Relaxed structures from a DFT study of one Ti atom on free-standing pristine monolayer h-BN

They can include metastable forms and reference structures, such as a clean host or a free molecule. Learned potentials proposed many of the starting structures, and made any amorphous part.

A slab (B36N36Ti, net moment 2 μB), relaxed in r2SCAN+rVV10:
73
Lattice="14.9964 0 0 -7.4982 12.9873 0 0 0 14" pbc="T T F"
N -0.001 7.216 5.941
B -1.251 7.937 5.944
B 1.248 7.937 5.943
N -1.25 9.379 5.942
N 1.248 9.379 5.941
B -0.001 10.101 5.945
N 1.249 0.722 6.032
N 3.749 0.721 5.997
N 6.248 0.722 5.978
N 8.746 0.722 5.978
N 11.244 0.721 5.996
N 13.745 0.722 6.03
B 2.508 1.449 6.017
B 5 1.444 5.991
B 7.497 1.444 5.983
B 9.994 1.444 5.991
B 12.486 1.449 6.016
B -0.001 1.464 6.02
N -0.001 2.9 5.968
N 2.499 2.888 5.997
N 4.998 2.886 5.993
N 7.497 2.886 5.991
N 9.996 2.886 5.994
N 12.495 2.888 5.997
B -1.252 3.615 5.976
B 1.25 3.615 5.976
B 3.75 3.609 5.991
B 6.248 3.608 5.991
B 8.746 3.608 5.993
B 11.244 3.609 5.991
N -1.252 5.054 5.959
N 1.249 5.054 5.959
N 3.749 5.051 5.976
N 6.248 5.051 5.988
N 8.747 5.051 5.99
N 11.246 5.051 5.978
B -2.502 5.774 5.964
B -0.001 5.774 5.952
B 2.499 5.774 5.963
B 4.998 5.772 5.98
B 7.497 5.772 5.99
B 9.996 5.772 5.982
N -2.501 7.215 5.954
N 2.498 7.215 5.952
N 4.998 7.215 5.974
N 7.497 7.215 5.991
N 9.996 7.215 5.977
B -3.75 7.935 5.964
B 3.747 7.935 5.961
B 6.247 7.934 5.987
B 8.747 7.935 5.99
N -3.748 9.377 5.96
N 3.745 9.377 5.956
N 6.246 9.379 5.992
N 8.748 9.379 5.996
B -4.995 10.097 5.975
B -2.499 10.1 5.953
B 2.496 10.1 5.95
B 4.992 10.096 5.971
B 7.497 10.09 6.014
N -4.988 11.538 5.967
N -2.497 11.543 5.96
N -0.001 11.544 5.954
N 2.494 11.543 5.958
N 4.985 11.537 5.963
N 7.497 11.545 6.03
B -6.232 12.256 6.018
B -3.744 12.264 5.976
B -1.249 12.266 5.965
B 1.247 12.266 5.964
B 3.741 12.264 5.974
B 6.229 12.255 6.016
Ti 7.495 12.985 8.059

A slab (B36N36Ti, net moment 2 μB), relaxed in r2SCAN+rVV10:
73
Lattice="14.9964 0 0 -7.4982 12.9873 0 0 0 14" pbc="T T F"
N 1.232 0.731 6.019
N 3.731 0.731 6.021
N 6.232 0.731 5.996
N 8.73 0.732 5.987
N 11.228 0.732 5.985
N 13.727 0.731 5.993
B -0.028 1.458 6.009
B 2.481 1.474 6.006
B 4.99 1.459 6.012
B 7.482 1.454 5.997
B 9.979 1.454 5.992
B 12.476 1.454 5.994
N -0.019 2.897 5.993
N 2.481 2.91 5.957
N 4.981 2.897 5.995
N 7.48 2.896 6.001
N 9.979 2.896 5.999
N 12.478 2.896 5.999
B -1.27 3.619 5.994
B 1.23 3.625 5.972
B 3.732 3.625 5.973
B 6.232 3.619 5.996
B 8.73 3.618 6.001
B 11.228 3.618 6
N -1.269 5.061 5.985
N 1.23 5.064 5.966
N 3.732 5.064 5.966
N 6.231 5.061 5.986
N 8.73 5.061 6
N 11.229 5.06 5.999
B -2.518 5.782 5.991
B -0.019 5.784 5.974
B 2.481 5.785 5.963
B 4.982 5.784 5.975
B 7.48 5.782 5.992
B 9.979 5.781 6.001
N -2.518 7.224 5.986
N -0.018 7.225 5.969
N 2.481 7.226 5.96
N 4.98 7.225 5.969
N 7.48 7.224 5.986
N 9.979 7.225 6
B -3.767 7.944 5.995
B -1.267 7.945 5.975
B 1.231 7.947 5.963
B 3.731 7.947 5.963
B 6.229 7.945 5.975
B 8.729 7.944 5.995
N -3.767 9.389 5.995
N -1.266 9.387 5.967
N 1.232 9.389 5.961
N 3.73 9.389 5.96
N 6.227 9.387 5.965
N 8.729 9.389 5.994
B -5.017 10.1 6.01
B -2.513 10.106 5.974
B -0.016 10.11 5.964
B 2.481 10.111 5.963
B 4.978 10.11 5.963
B 7.474 10.106 5.972
N -2.506 11.547 5.959
N 7.468 11.547 5.956
N -5.017 11.555 6.02
N -0.015 11.553 5.968
N 2.481 11.554 5.969
N 4.977 11.553 5.965
B -6.285 12.265 6.005
B -3.749 12.265 6.008
B -1.261 12.273 5.975
B 1.233 12.276 5.976
B 3.729 12.276 5.974
B 6.223 12.273 5.971
Ti 2.478 0.011 8.044

A slab (B36N36Ti, net moment 2 μB), relaxed in r2SCAN+rVV10:
73
Lattice="14.9964 0 0 -7.4982 12.9873 0 0 0 14" pbc="T T F"
N 1.24 0.707 6.023
N 3.751 0.7 5.958
N 6.242 0.706 5.966
N 8.738 0.707 5.97
N 11.234 0.706 5.968
N 13.725 0.7 5.959
B -0.028 1.418 6.007
B 2.508 1.418 6.008
B 4.996 1.426 5.973
B 7.49 1.429 5.975
B 9.986 1.429 5.976
B 12.48 1.426 5.974
N -0.01 2.871 6.02
N 2.489 2.871 6.02
N 4.99 2.871 5.993
N 7.489 2.872 5.985
N 9.987 2.871 5.986
N 12.486 2.871 5.994
B -1.269 3.598 6.009
B 1.24 3.614 6.005
B 3.749 3.598 6.009
B 6.241 3.594 5.994
B 8.738 3.593 5.991
B 11.235 3.594 5.995
N -1.26 5.037 5.992
N 1.24 5.05 5.954
N 3.74 5.037 5.991
N 6.239 5.036 5.998
N 8.738 5.036 5.999
N 11.237 5.036 5.999
B -2.511 5.759 5.994
B -0.011 5.764 5.97
B 2.491 5.764 5.97
B 4.991 5.759 5.993
B 7.489 5.758 6
B 9.987 5.758 6.001
N -2.51 7.201 5.985
N -0.011 7.204 5.964
N 2.491 7.204 5.963
N 4.99 7.201 5.985
N 7.489 7.2 6
N 9.988 7.2 6
B -3.759 7.922 5.992
B -1.261 7.923 5.973
B 1.24 7.924 5.961
B 3.74 7.923 5.974
B 6.239 7.922 5.992
B 8.738 7.921 6.002
N -3.759 9.364 5.987
N -1.259 9.365 5.969
N 1.24 9.366 5.959
N 3.739 9.365 5.969
N 6.239 9.364 5.987
N 8.738 9.364 6.002
B -5.008 10.084 5.997
B -2.508 10.085 5.975
B -0.01 10.087 5.962
B 2.489 10.086 5.963
B 4.988 10.085 5.976
B 7.488 10.084 5.997
N -5.008 11.528 5.997
N -2.507 11.527 5.967
N -0.009 11.529 5.96
N 2.489 11.529 5.961
N 4.986 11.527 5.968
N 7.487 11.528 5.997
B -6.258 12.24 6.013
B -3.754 12.246 5.974
B -1.258 12.25 5.964
B 3.737 12.25 5.965
B 6.233 12.246 5.975
B 1.24 12.251 5.964
Ti 1.237 2.153 8.046

A slab (B36N36Ti), relaxed in r2SCAN+rVV10:
73
Lattice="14.9964 0 0 -7.4982 12.9873 0 0 0 14" pbc="T T F"
B -0.003 3.061 5.65
Ti -0.003 1.107 6.253
N -0.002 3.074 7.144
N 1.41 0.62 7.425
N 13.584 0.62 7.429
B 2.548 1.405 7.745
B -1.281 3.636 7.659
B 1.279 3.636 7.656
B 12.446 1.405 7.751
N 2.502 2.87 7.772
N 12.492 2.87 7.777
N 7.497 11.527 7.764
B -6.201 12.222 7.76
B 6.199 12.222 7.763
B 3.745 3.584 8.013
B 11.249 3.584 8.019
N -1.258 5.037 7.991
N 1.256 5.037 7.989
B 7.497 10.086 7.985
N 3.772 0.7 8.063
N 11.223 0.7 8.07
N 4.996 2.866 8.133
N 9.999 2.866 8.139
N 3.749 5.027 8.105
N 11.246 5.027 8.11
B -2.506 5.752 8.124
B -0.001 5.754 8.054
B 2.504 5.752 8.121
N 6.249 9.36 8.093
N 8.745 9.36 8.092
B -4.994 10.07 8.146
B 4.992 10.07 8.148
N -4.984 11.504 8.063
N 4.982 11.504 8.068
B -3.741 12.241 8.135
B 3.739 12.241 8.141
B 5.008 1.422 8.17
B 9.986 1.422 8.176
N 7.497 2.866 8.239
B 6.246 3.587 8.194
B 8.749 3.587 8.197
N 6.248 5.03 8.185
N 8.747 5.03 8.187
B 4.999 5.749 8.171
B 9.996 5.749 8.174
B 7.497 5.751 8.187
N -2.501 7.189 8.235
N -0.001 7.187 8.217
N 2.499 7.189 8.233
N 4.999 7.193 8.2
N 7.497 7.194 8.165
N 9.995 7.193 8.202
B -3.75 7.911 8.236
B 3.748 7.911 8.235
B 6.249 7.917 8.159
B 8.745 7.917 8.16
N 6.251 0.7 8.284
N 8.743 0.7 8.287
B 7.497 1.423 8.278
B -1.251 7.91 8.264
B 1.249 7.91 8.263
N -3.748 9.352 8.251
N -1.25 9.352 8.325
N 1.248 9.352 8.326
N 3.746 9.352 8.253
B -2.5 10.076 8.292
B -0.001 10.076 8.339
B 2.498 10.076 8.295
N -2.498 11.52 8.276
N -0.001 11.52 8.35
N 2.496 11.52 8.281
B -1.249 12.243 8.311
B 1.248 12.243 8.314

A slab (B36N36Ti, net moment 2 μB), relaxed in r2SCAN+rVV10:
73
Lattice="14.9964 0 0 -7.4982 12.9873 0 0 0 14" pbc="T T F"
N -1.251 9.381 5.948
N -2.5 11.544 5.948
N -0.002 11.544 5.948
N 1.261 0.715 5.962
N 3.752 0.721 5.961
N 6.247 0.722 5.958
N 8.743 0.721 5.961
N 11.234 0.715 5.961
N 13.745 0.722 6.026
B 0.017 1.433 6.014
B 2.505 1.441 5.974
B 5 1.444 5.967
B 7.495 1.444 5.967
B 9.989 1.441 5.973
B 12.477 1.433 6.013
N -0.002 2.886 6.026
N 2.5 2.886 5.996
N 4.998 2.887 5.979
N 7.496 2.887 5.98
N 9.995 2.886 5.995
N 12.496 2.886 6.026
B -1.251 3.629 6.012
B 1.258 3.613 6.013
B 3.75 3.609 5.992
B 6.247 3.609 5.985
B 8.744 3.609 5.992
B 11.236 3.614 6.013
N -1.251 5.065 5.961
N 1.249 5.052 5.995
N 3.748 5.051 5.996
N 6.247 5.051 5.993
N 8.746 5.051 5.996
N 11.245 5.053 5.995
B -2.502 5.779 5.973
B 0 5.779 5.973
B 2.5 5.774 5.992
B 4.998 5.773 5.995
B 7.496 5.773 5.995
B 9.994 5.774 5.992
N -2.502 7.219 5.961
N 0 7.219 5.961
N 2.499 7.216 5.98
N 4.998 7.215 5.993
N 7.497 7.215 5.993
N 9.996 7.216 5.981
B -3.752 7.939 5.968
B -1.251 7.939 5.956
B 1.25 7.938 5.968
B 3.748 7.937 5.985
B 6.247 7.936 5.994
B 8.746 7.937 5.986
N -3.75 9.38 5.959
N 1.248 9.38 5.959
N 3.748 9.379 5.98
N 6.247 9.38 5.995
N 8.747 9.379 5.98
B -4.999 10.1 5.968
B -2.5 10.102 5.951
B -0.001 10.101 5.951
B 2.497 10.1 5.968
B 4.997 10.099 5.992
B 7.497 10.099 5.992
N -4.997 11.542 5.961
N 2.495 11.542 5.961
N 4.996 11.543 5.995
N 7.498 11.543 5.995
B -6.244 12.261 5.974
B -3.748 12.265 5.956
B -1.251 12.266 5.951
B 1.246 12.265 5.956
B 3.742 12.261 5.973
B 6.247 12.255 6.013
Ti -1.249 2.162 8.052

A slab (B36N36Ti, net moment 2 μB), relaxed in r2SCAN+rVV10:
73
Lattice="14.9964 0 0 -7.4982 12.9873 0 0 0 14" pbc="T T F"
N 11.216 5.092 5.802
B -2.518 5.812 5.82
B 9.961 5.798 5.798
N -2.501 7.246 5.768
N 9.977 7.235 5.765
B -3.758 7.955 5.763
N -3.741 9.391 5.825
N 8.715 5.064 5.897
B 8.726 7.942 5.898
B -1.242 7.957 5.894
N -1.233 9.4 5.931
B -2.488 10.114 5.916
N 9.971 2.909 6.03
B 8.712 3.622 5.99
B 11.192 3.672 5.992
N -1.272 5.11 5.982
B 7.463 5.778 6.001
N 0.005 7.238 6.027
N 7.473 7.22 6
N 8.745 9.375 5.991
B -4.992 10.09 5.974
N -2.482 11.553 6.036
B 7.492 1.454 6.135
N 7.469 2.897 6.092
N 6.217 5.051 6.144
B -0.006 5.796 6.117
B 0.017 10.119 6.079
N 0.026 11.562 6.125
B -1.233 12.276 6.099
N 6.247 0.73 6.155
N 8.754 0.741 6.181
B 9.996 1.468 6.202
B 6.208 3.609 6.179
B 4.964 5.763 6.247
N 4.98 7.21 6.244
B 6.229 7.936 6.179
B 1.253 7.957 6.157
N 1.266 9.403 6.182
N -4.967 11.507 6.188
B -3.732 12.258 6.195
B 1.279 12.284 6.235
B 4.989 1.442 6.269
N 4.961 2.884 6.322
N 12.43 2.994 6.261
B -1.294 3.72 6.318
B 2.469 5.768 6.326
N 2.488 7.22 6.257
B 3.741 7.945 6.291
N 6.247 9.373 6.322
B 2.516 10.125 6.33
B 7.515 10.07 6.289
N 3.755 0.709 6.367
N 1.215 5.048 6.354
N 3.713 5.035 6.366
N 3.757 9.394 6.371
N 2.538 11.575 6.391
N 11.255 0.769 6.464
B 3.69 3.585 6.455
B 5.012 10.113 6.497
B 3.797 12.292 6.596
B 2.526 1.39 6.744
B 12.392 1.617 6.671
N 2.438 2.853 6.688
B 1.161 3.604 6.66
N 7.563 11.451 6.659
B -6.159 12.145 6.659
N 5.035 11.543 6.802
N -0.159 3.044 6.857
N 1.445 0.513 7.142
B 6.359 12.069 7.209
B 0.352 0.837 7.969
N 14.128 0.137 8.146
Ti 13.792 2.041 8.237
